Relaxed structures from a DFT study of W on Au's site at the 1/2⟨110⟩ 60° dislocation in Au (Fm-3m)

They can include metastable forms and reference structures, such as a clean host or a free molecule. Learned potentials proposed many of the starting structures, and made any amorphous part.

The defect in the dipole's cell (Au629W), relaxed in PBEsol with the first 429 atoms held:
630
Lattice="43.9403 0 -0.7218 1.2405 28.2963 0.7132 0 0 8.6613" pbc="T T T"
Au 30.898 0.944 -0.379
Au 25.762 1.048 -0.359
Au 20.598 1.246 -0.286
Au 27.482 3.318 -0.309
Au 32.586 3.256 -0.284
Au 22.343 3.484 -0.265
Au 37.706 3.279 -0.156
Au 29.203 5.614 -0.243
Au 34.266 5.583 -0.192
Au 24.117 5.735 -0.234
Au 30.933 7.942 -0.177
Au 25.957 8.037 -0.189
Au 40.888 8.031 -0.162
Au 39.33 5.637 -0.109
Au 35.922 7.942 -0.146
Au 32.637 10.303 -0.128
Au 27.719 10.375 -0.126
Au 29.42 12.727 -0.066
Au 42.842 3.41 -0.025
Au 24.541 12.894 -0.036
Au 26.217 15.231 0.034
Au 21.354 15.452 0.074
Au 27.898 17.572 0.098
Au 23.052 17.79 0.144
Au 24.841 20.127 0.2
Au 19.93 20.302 0.224
Au 26.924 22.434 0.218
Au 3.418 10.666 0.269
Au 21.758 22.606 0.272
Au 23.527 24.86 0.304
Au 25.272 27.098 0.326
Au 1.867 8.208 0.388
Au 20.11 27.293 0.397
Au 0.494 5.775 0.713
Au 2.457 1.239 0.805
Au 4.097 3.591 0.917
Au 28.332 0.979 1.065
Au 23.183 1.144 1.118
Au 7.662 1.351 1.085
Au 30.035 3.273 1.136
Au 18.012 1.334 1.193
Au 12.848 1.4 1.218
Au 35.143 3.259 1.212
Au 24.919 3.391 1.15
Au 19.751 3.582 1.217
Au 31.735 5.588 1.218
Au 26.666 5.664 1.198
Au 21.545 5.822 1.233
Au 5.761 5.899 1.224
Au 43.357 8.107 1.224
Au 9.334 3.659 1.262
Au 14.542 3.7 1.284
Au 36.798 5.597 1.295
Au 16.305 5.97 1.303
Au 33.429 7.931 1.283
Au 28.44 7.978 1.257
Au 38.409 7.977 1.301
Au 23.492 8.119 1.263
Au 18.646 8.322 1.307
Au 30.175 10.324 1.317
Au 25.274 10.454 1.323
Au 40.27 3.332 1.357
Au 41.872 5.698 1.374
Au 11.007 5.981 1.366
Au 9.122 8.33 1.445
Au 13.89 8.419 1.369
Au 20.42 10.669 1.357
Au 15.572 10.831 1.417
Au 26.977 12.796 1.392
Au 22.11 13.006 1.426
Au 10.721 10.801 1.496
Au 12.356 13.234 1.533
Au 17.24 13.196 1.471
Au 28.654 15.142 1.455
Au 23.786 15.341 1.499
Au 18.917 15.545 1.533
Au 5.866 10.718 1.619
Au 7.485 13.149 1.627
Au 9.132 15.587 1.625
Au 14.023 15.634 1.564
Au 25.477 17.678 1.568
Au 20.619 17.889 1.6
Au 10.79 18.008 1.618
Au 15.715 18.008 1.606
Au 27.253 20.022 1.619
Au 7.477 20.34 1.625
Au 12.456 20.394 1.639
Au 9.081 22.722 1.625
Au 7.237 27.334 1.633
Au 4.296 8.295 1.67
Au 22.399 20.224 1.661
Au 17.445 20.357 1.665
Au 24.326 22.521 1.693
Au 14.144 22.739 1.703
Au 19.211 22.674 1.725
Au 26.117 24.762 1.71
Au 10.732 25.063 1.705
Au 27.858 27.006 1.732
Au 20.953 24.951 1.775
Au 15.841 25.058 1.786
Au 22.688 27.201 1.808
Au 12.407 27.382 1.825
Au 17.54 27.356 1.858
Au 1.488 3.501 2.22
Au 3.093 5.848 2.314
Au 5.052 1.319 2.366
Au 30.898 0.944 2.508
Au 25.762 1.048 2.528
Au 20.598 1.246 2.601
Au 10.262 1.38 2.627
Au 27.482 3.318 2.578
Au 32.586 3.256 2.603
Au 22.343 3.484 2.622
Au 6.723 3.623 2.591
Au 29.203 5.614 2.644
Au 15.429 1.388 2.66
Au 37.706 3.279 2.731
Au 11.938 3.695 2.737
Au 17.148 3.66 2.698
Au 34.266 5.583 2.695
Au 24.117 5.735 2.653
Au 18.942 5.908 2.709
Au 30.933 7.942 2.711
Au 35.922 7.942 2.741
Au 25.957 8.037 2.698
Au 40.888 8.031 2.725
Au 21.054 8.219 2.725
Au 39.33 5.637 2.779
Au 8.383 5.939 2.796
Au 13.651 5.997 2.784
Au 11.514 8.386 2.846
Au 16.263 8.397 2.781
Au 32.637 10.303 2.759
Au 27.719 10.375 2.761
Au 22.843 10.556 2.78
Au 17.998 10.77 2.828
Au 29.42 12.727 2.821
Au 42.842 3.41 2.863
Au 13.146 10.839 2.897
Au 24.541 12.894 2.851
Au 19.678 13.114 2.891
Au 14.798 13.238 2.943
Au 26.217 15.231 2.922
Au 6.713 8.3 2.967
Au 8.297 10.752 2.992
Au 9.92 13.196 3.019
Au 21.354 15.452 2.961
Au 11.576 15.624 3.033
Au 16.472 15.608 2.99
Au 27.898 17.572 2.985
Au 23.052 17.79 3.031
Au 18.173 17.963 3.049
Au 6.548 22.679 3.028
Au 4.653 27.264 2.984
Au 5.044 13.1 3.134
Au 6.69 15.538 3.118
Au 8.333 17.971 3.086
Au 13.252 18.023 3.052
Au 24.841 20.127 3.087
Au 19.93 20.302 3.111
Au 9.963 20.378 3.069
Au 14.952 20.387 3.098
Au 26.924 22.434 3.105
Au 11.613 22.74 3.112
Au 8.168 25.039 3.072
Au 3.418 10.666 3.156
Au 21.758 22.606 3.159
Au 16.676 22.719 3.165
Au 23.527 24.86 3.191
Au 18.393 25.019 3.232
Au 13.289 25.069 3.204
Au 25.272 27.098 3.213
Au 9.827 27.364 3.191
Au 1.867 8.208 3.275
Au 20.11 27.293 3.284
Au 14.975 27.384 3.3
Au 0.494 5.775 3.6
Au 2.457 1.239 3.692
Au 4.097 3.591 3.804
Au 28.332 0.979 3.952
Au 23.183 1.144 4.005
Au 7.662 1.351 3.972
Au 30.035 3.273 4.023
Au 24.919 3.391 4.037
Au 18.012 1.334 4.08
Au 12.848 1.4 4.105
Au 35.143 3.259 4.099
Au 19.751 3.582 4.104
Au 9.334 3.659 4.149
Au 31.735 5.588 4.105
Au 26.666 5.664 4.085
Au 21.545 5.822 4.12
Au 5.761 5.899 4.111
Au 28.44 7.978 4.144
Au 43.357 8.107 4.111
Au 40.27 3.332 4.244
Au 14.542 3.7 4.171
Au 36.798 5.597 4.182
Au 16.305 5.97 4.191
Au 33.429 7.931 4.17
Au 38.409 7.977 4.188
Au 23.492 8.119 4.15
Au 18.646 8.322 4.194
Au 30.175 10.324 4.204
Au 25.274 10.454 4.21
Au 20.42 10.669 4.245
Au 41.872 5.698 4.261
Au 11.007 5.981 4.253
Au 9.122 8.33 4.332
Au 13.89 8.419 4.257
Au 15.572 10.831 4.304
Au 26.977 12.796 4.279
Au 22.11 13.006 4.313
Au 28.654 15.142 4.342
Au 10.721 10.801 4.383
Au 12.356 13.234 4.42
Au 17.24 13.196 4.358
Au 23.786 15.341 4.386
Au 18.917 15.545 4.42
Au 5.866 10.718 4.506
Au 7.485 13.149 4.514
Au 9.132 15.587 4.512
Au 14.023 15.634 4.451
Au 25.477 17.678 4.455
Au 20.619 17.889 4.487
Au 10.79 18.008 4.505
Au 15.715 18.008 4.493
Au 27.253 20.022 4.506
Au 22.399 20.224 4.548
Au 7.477 20.34 4.512
Au 12.456 20.394 4.526
Au 9.081 22.722 4.512
Au 7.237 27.334 4.52
Au 4.296 8.295 4.557
Au 17.445 20.357 4.552
Au 24.326 22.521 4.58
Au 14.144 22.739 4.59
Au 19.211 22.674 4.612
Au 26.117 24.762 4.597
Au 10.732 25.063 4.592
Au 27.858 27.006 4.62
Au 20.953 24.951 4.662
Au 15.841 25.058 4.673
Au 22.688 27.201 4.695
Au 12.407 27.382 4.712
Au 17.54 27.356 4.746
Au 1.488 3.501 5.107
Au 3.093 5.848 5.201
Au 5.052 1.319 5.253
Au 30.898 0.944 5.395
Au 25.762 1.048 5.415
Au 20.598 1.246 5.488
Au 10.262 1.38 5.514
Au 15.429 1.388 5.547
Au 27.482 3.318 5.465
Au 32.586 3.256 5.49
Au 22.343 3.484 5.51
Au 6.723 3.623 5.478
Au 29.203 5.614 5.531
Au 24.117 5.735 5.54
Au 37.706 3.279 5.618
Au 11.938 3.695 5.624
Au 17.148 3.66 5.586
Au 34.266 5.583 5.582
Au 18.942 5.908 5.596
Au 30.933 7.942 5.598
Au 35.922 7.942 5.628
Au 25.957 8.037 5.586
Au 40.888 8.031 5.612
Au 21.054 8.219 5.612
Au 32.637 10.303 5.647
Au 27.719 10.375 5.648
Au 39.33 5.637 5.666
Au 8.383 5.94 5.683
Au 13.651 5.997 5.671
Au 11.514 8.386 5.733
Au 16.263 8.397 5.668
Au 22.843 10.556 5.667
Au 17.998 10.77 5.715
Au 29.42 12.727 5.709
Au 24.541 12.894 5.738
Au 42.842 3.41 5.75
Au 13.145 10.839 5.784
Au 19.678 13.114 5.778
Au 14.798 13.238 5.83
Au 26.217 15.231 5.809
Au 21.354 15.452 5.848
Au 6.713 8.3 5.855
Au 8.297 10.752 5.879
Au 9.92 13.196 5.906
Au 11.576 15.624 5.92
Au 16.472 15.608 5.877
Au 27.898 17.572 5.872
Au 23.052 17.79 5.918
Au 13.252 18.023 5.939
Au 18.173 17.963 5.936
Au 6.548 22.679 5.916
Au 4.653 27.264 5.871
Au 3.418 10.666 6.043
Au 5.044 13.1 6.021
Au 6.69 15.538 6.005
Au 8.333 17.971 5.973
Au 24.841 20.127 5.974
Au 19.93 20.302 5.998
Au 9.963 20.378 5.956
Au 14.952 20.387 5.985
Au 26.924 22.434 5.992
Au 21.758 22.606 6.046
Au 11.613 22.74 5.999
Au 8.168 25.039 5.959
Au 16.676 22.719 6.052
Au 23.527 24.86 6.078
Au 18.393 25.019 6.119
Au 13.289 25.069 6.091
Au 25.272 27.098 6.1
Au 9.827 27.364 6.078
Au 1.867 8.208 6.162
Au 20.11 27.293 6.171
Au 14.975 27.384 6.187
Au 0.494 5.775 6.487
Au 2.457 1.239 6.579
Au 4.097 3.591 6.692
Au 28.332 0.979 6.839
Au 23.183 1.144 6.893
Au 7.662 1.351 6.859
Au 30.035 3.273 6.91
Au 24.919 3.391 6.925
Au 18.012 1.334 6.968
Au 12.848 1.4 6.992
Au 35.143 3.259 6.987
Au 19.751 3.582 6.991
Au 9.334 3.659 7.037
Au 31.735 5.588 6.992
Au 26.666 5.664 6.973
Au 21.545 5.822 7.007
Au 5.761 5.899 6.998
Au 28.44 7.978 7.031
Au 23.492 8.119 7.038
Au 43.357 8.107 6.999
Au 40.27 3.332 7.131
Au 14.542 3.7 7.058
Au 36.798 5.597 7.069
Au 41.872 5.698 7.149
Au 11.007 5.981 7.14
Au 16.305 5.97 7.078
Au 33.429 7.931 7.057
Au 38.409 7.977 7.075
Au 18.646 8.322 7.081
Au 13.89 8.419 7.144
Au 30.175 10.324 7.091
Au 25.274 10.454 7.098
Au 20.42 10.669 7.131
Au 9.122 8.33 7.219
Au 15.572 10.831 7.191
Au 26.977 12.796 7.167
Au 22.11 13.006 7.2
Au 17.24 13.196 7.245
Au 28.654 15.142 7.23
Au 10.721 10.801 7.27
Au 12.356 13.234 7.307
Au 23.786 15.341 7.274
Au 18.917 15.545 7.307
Au 14.023 15.634 7.338
Au 25.477 17.678 7.343
Au 4.296 8.295 7.444
Au 5.866 10.718 7.393
Au 7.485 13.149 7.402
Au 9.132 15.587 7.399
Au 20.619 17.889 7.374
Au 10.79 18.008 7.392
Au 15.715 18.008 7.38
Au 27.253 20.022 7.394
Au 22.399 20.224 7.435
Au 7.477 20.34 7.399
Au 12.456 20.394 7.413
Au 17.445 20.357 7.439
Au 9.081 22.722 7.399
Au 7.237 27.334 7.407
Au 24.326 22.521 7.468
Au 14.144 22.739 7.477
Au 19.211 22.674 7.499
Au 26.117 24.762 7.485
Au 20.953 24.951 7.549
Au 10.732 25.063 7.479
Au 27.858 27.006 7.507
Au 15.841 25.058 7.56
Au 22.688 27.201 7.582
Au 12.407 27.382 7.599
Au 17.54 27.356 7.633
Au 1.488 3.502 7.994
Au 5.052 1.319 8.14
Au 3.093 5.848 8.088
Au 10.262 1.38 8.401
Au 15.429 1.388 8.434
Au 6.723 3.623 8.365
Au 11.938 3.695 8.511
Au 17.148 3.66 8.472
Au 18.942 5.908 8.483
Au 21.054 8.219 8.499
Au 8.383 5.939 8.569
Au 13.651 5.997 8.558
Au 11.514 8.386 8.62
Au 16.263 8.397 8.555
Au 22.843 10.556 8.554
Au 17.998 10.77 8.602
Au 6.713 8.3 8.741
Au 13.146 10.839 8.671
Au 19.678 13.114 8.665
Au 14.798 13.238 8.717
Au 8.297 10.752 8.766
Au 9.92 13.196 8.793
Au 11.576 15.624 8.807
Au 16.472 15.608 8.764
Au 13.252 18.023 8.826
Au 18.173 17.963 8.823
Au 9.963 20.378 8.843
Au 6.548 22.679 8.802
Au 8.168 25.039 8.846
Au 4.653 27.264 8.757
Au 5.044 13.1 8.908
Au 6.69 15.538 8.892
Au 8.333 17.971 8.86
Au 14.952 20.387 8.872
Au 11.613 22.74 8.886
Au 16.676 22.719 8.939
Au 18.393 25.019 9.006
Au 13.289 25.069 8.977
Au 9.827 27.364 8.965
Au 14.975 27.384 9.074
Au 36.048 0.956 -0.284
Au 42.461 10.472 -0.263
Au 44.091 12.921 -0.319
Au 37.559 10.348 -0.158
Au 39.203 12.784 -0.184
Au 40.844 15.23 -0.195
Au 42.497 17.631 -0.217
Au 41.216 1.045 -0.061
Au 34.318 12.698 -0.105
Au 35.983 15.136 -0.089
Au 37.612 17.616 -0.061
Au 31.096 15.092 -0.016
Au 32.747 17.484 0.029
W 39.198 20.011 -0.04
Au 29.649 19.939 0.143
Au 34.401 19.928 0.07
Au 32.199 22.329 0.14
Au 37.538 22.338 0.088
Au 33.928 24.627 0.175
Au 28.717 24.679 0.227
Au 39.137 24.703 0.277
Au 30.441 26.946 0.262
Au 35.609 26.943 0.273
Au 1.796 15.388 0.371
Au 40.825 26.98 0.564
Au 42.832 22.464 0.672
Au 44.381 24.816 0.717
Au 33.466 0.943 1.086
Au 40.011 10.402 1.246
Au 41.643 12.845 1.2
Au 43.292 15.282 1.176
Au 38.638 0.977 1.287
Au 35.101 10.313 1.307
Au 36.763 12.733 1.303
Au 38.41 15.184 1.304
Au 40.016 17.652 1.307
Au 41.585 20.026 1.267
Au 31.87 12.694 1.362
Au 33.539 15.089 1.393
Au 35.176 17.515 1.429
Au 36.818 19.979 1.442
Au 43.801 1.139 1.452
Au 30.321 17.502 1.509
Au 34.849 22.336 1.542
Au 40.054 22.374 1.54
Au 2.062 27.171 1.474
Au 32.028 19.905 1.554
Au 29.55 22.365 1.622
Au 4.009 22.617 1.556
Au 31.322 24.632 1.637
Au 36.525 24.654 1.619
Au 5.605 24.984 1.561
Au 4.243 15.476 1.739
Au 5.879 17.917 1.688
Au 2.53 20.205 1.72
Au 33.023 26.926 1.695
Au 0.97 10.564 1.813
Au 2.596 13.027 1.766
Au 38.203 26.966 1.81
Au 0.987 17.745 1.855
Au 41.752 24.684 2.028
Au 43.403 27.065 2.124
Au 36.046 0.958 2.601
Au 42.461 10.469 2.623
Au 44.09 12.923 2.569
Au 44.023 20.101 2.566
Au 37.559 10.348 2.73
Au 39.204 12.786 2.702
Au 40.843 15.237 2.688
Au 42.467 17.654 2.671
Au 41.216 1.044 2.824
Au 34.318 12.696 2.781
Au 35.976 15.117 2.796
Au 37.586 17.551 2.842
Au 39.191 20.024 2.813
Au 31.095 15.091 2.871
Au 32.747 17.482 2.915
Au 29.641 19.938 3.027
Au 34.41 19.925 2.955
Au 32.187 22.33 3.026
Au 37.436 22.382 2.992
Au 1.457 22.536 2.957
Au 3.032 24.906 2.951
Au 5 20.283 3.094
Au 33.922 24.626 3.059
Au 28.718 24.68 3.115
Au 30.442 26.946 3.149
Au 3.431 17.845 3.204
Au 39.127 24.688 3.162
Au 35.603 26.946 3.159
Au 1.797 15.386 3.26
Au 40.817 26.979 3.448
Au 42.806 22.455 3.546
Au 44.382 24.81 3.602
Au 33.465 0.945 3.974
Au 40.012 10.401 4.132
Au 41.645 12.843 4.088
Au 43.285 15.29 4.06
Au 38.638 0.974 4.175
Au 35.1 10.312 4.195
Au 31.869 12.692 4.249
Au 36.762 12.73 4.192
Au 38.414 15.165 4.194
Au 40.019 17.617 4.214
Au 41.578 20.023 4.18
Au 43.8 1.139 4.338
Au 33.537 15.085 4.282
Au 35.163 17.511 4.319
Au 30.323 17.503 4.397
Au 32.015 19.903 4.436
Au 36.799 19.973 4.353
Au 34.816 22.334 4.431
Au 4.006 22.617 4.443
Au 5.604 24.983 4.449
Au 2.061 27.173 4.361
Au 29.544 22.362 4.51
Au 40.078 22.417 4.464
Au 31.321 24.631 4.525
Au 36.517 24.671 4.511
Au 4.245 15.475 4.625
Au 5.881 17.917 4.576
Au 2.542 20.204 4.61
Au 33.024 26.925 4.585
Au 0.969 10.565 4.701
Au 2.597 13.024 4.653
Au 0.974 17.748 4.737
Au 38.202 26.97 4.695
Au 41.765 24.698 4.912
Au 43.404 27.065 5.01
Au 44.012 20.102 5.446
Au 36.046 0.958 5.492
Au 42.461 10.467 5.513
Au 44.09 12.926 5.454
Au 37.558 10.347 5.617
Au 39.203 12.782 5.591
Au 40.841 15.24 5.587
Au 42.464 17.652 5.566
Au 41.215 1.043 5.713
Au 34.318 12.697 5.67
Au 35.975 15.119 5.686
Au 37.591 17.553 5.701
Au 31.096 15.092 5.759
Au 32.748 17.484 5.806
Au 34.402 19.926 5.841
Au 39.176 20.051 5.779
Au 37.427 22.396 5.836
Au 1.449 22.535 5.844
Au 3.029 24.904 5.838
Au 29.642 19.938 5.92
Au 32.195 22.329 5.912
Au 33.926 24.626 5.949
Au 5.003 20.282 5.988
Au 28.718 24.679 6.002
Au 30.442 26.946 6.036
Au 35.607 26.939 6.049
Au 1.797 15.387 6.143
Au 3.426 17.846 6.087
Au 39.137 24.686 6.053
Au 40.817 26.978 6.338
Au 42.79 22.455 6.43
Au 44.379 24.806 6.491
Au 33.467 0.94 6.859
Au 43.292 15.283 6.945
Au 40.011 10.4 7.019
Au 41.644 12.846 6.971
Au 38.639 0.975 7.061
Au 35.101 10.312 7.082
Au 31.87 12.695 7.136
Au 36.762 12.733 7.081
Au 38.41 15.178 7.084
Au 40.008 17.654 7.124
Au 41.575 20.022 7.09
Au 43.805 1.142 7.226
Au 33.541 15.09 7.17
Au 35.179 17.52 7.207
Au 2.059 27.171 7.248
Au 30.321 17.502 7.285
Au 32.027 19.905 7.322
Au 36.805 20.001 7.257
Au 34.845 22.339 7.327
Au 4.011 22.617 7.33
Au 5.605 24.984 7.335
Au 29.555 22.365 7.397
Au 40.06 22.37 7.375
Au 31.324 24.631 7.412
Au 36.53 24.647 7.415
Au 2.596 13.027 7.54
Au 4.243 15.476 7.512
Au 5.877 17.916 7.462
Au 2.524 20.206 7.491
Au 33.023 26.925 7.471
Au 0.97 10.566 7.586
Au 0.983 17.746 7.619
Au 38.2 26.966 7.579
Au 41.765 24.693 7.796
Au 43.411 27.07 7.897
Au 44.025 20.102 8.335
Au 1.456 22.541 8.726
Au 3.033 24.906 8.724
Au 4.994 20.282 8.87
Au 3.427 17.845 8.976
